Relaxed crystal structures

Mg6CoO8 (Fm-3m), relaxed in r2SCAN:
{"group": "Fm-3m", "cell": {"a": 8.334}, "sites": [["Mg", "24d", 0, 0.25, 0.25], ["Co", "4a", 0, 0, 0], ["O", "8c", 0.25, 0.25, 0.25], ["O", "24e", 0.2275, 0, 0]]}

Mg6RhO8 (Fm-3m), relaxed in r2SCAN:
{"group": "Fm-3m", "cell": {"a": 8.432}, "sites": [["Mg", "24d", 0, 0.25, 0.25], ["Rh", "4a", 0, 0, 0], ["O", "8c", 0.25, 0.25, 0.25], ["O", "24e", 0.2371, 0, 0]]}

Li6TiI8 (Fm-3m), relaxed in r2SCAN:
{"group": "Fm-3m", "cell": {"a": 12.029}, "sites": [["Li", "24d", 0, 0.25, 0.25], ["Ti", "4a", 0, 0, 0], ["I", "8c", 0.25, 0.25, 0.25], ["I", "24e", 0.2439, 0, 0]]}

Li6PdBr6Cl2 (I4/mmm), relaxed in r2SCAN:
{"group": "I4/mmm", "cell": {"a": 7.458, "c": 11.338}, "sites": [["Li", "4c", 0, 0.5, 0], ["Li", "8f", 0.25, 0.25, 0.25], ["Pd", "2a", 0, 0, 0], ["Cl", "4d", 0, 0.5, 0.25], ["Br", "4e", 0, 0, 0.2823], ["Br", "8h", 0.2341, 0.2341, 0]]}

Li6PdBr6Cl2 (I4/mmm), relaxed in r2SCAN:
{"group": "I4/mmm", "cell": {"a": 7.405, "c": 11.644}, "sites": [["Li", "4c", 0, 0.5, 0], ["Li", "8f", 0.25, 0.25, 0.25], ["Pd", "2a", 0, 0, 0], ["Br", "4d", 0, 0.5, 0.25], ["Cl", "4e", 0, 0, 0.271], ["Br", "8h", 0.236, 0.236, 0]]}
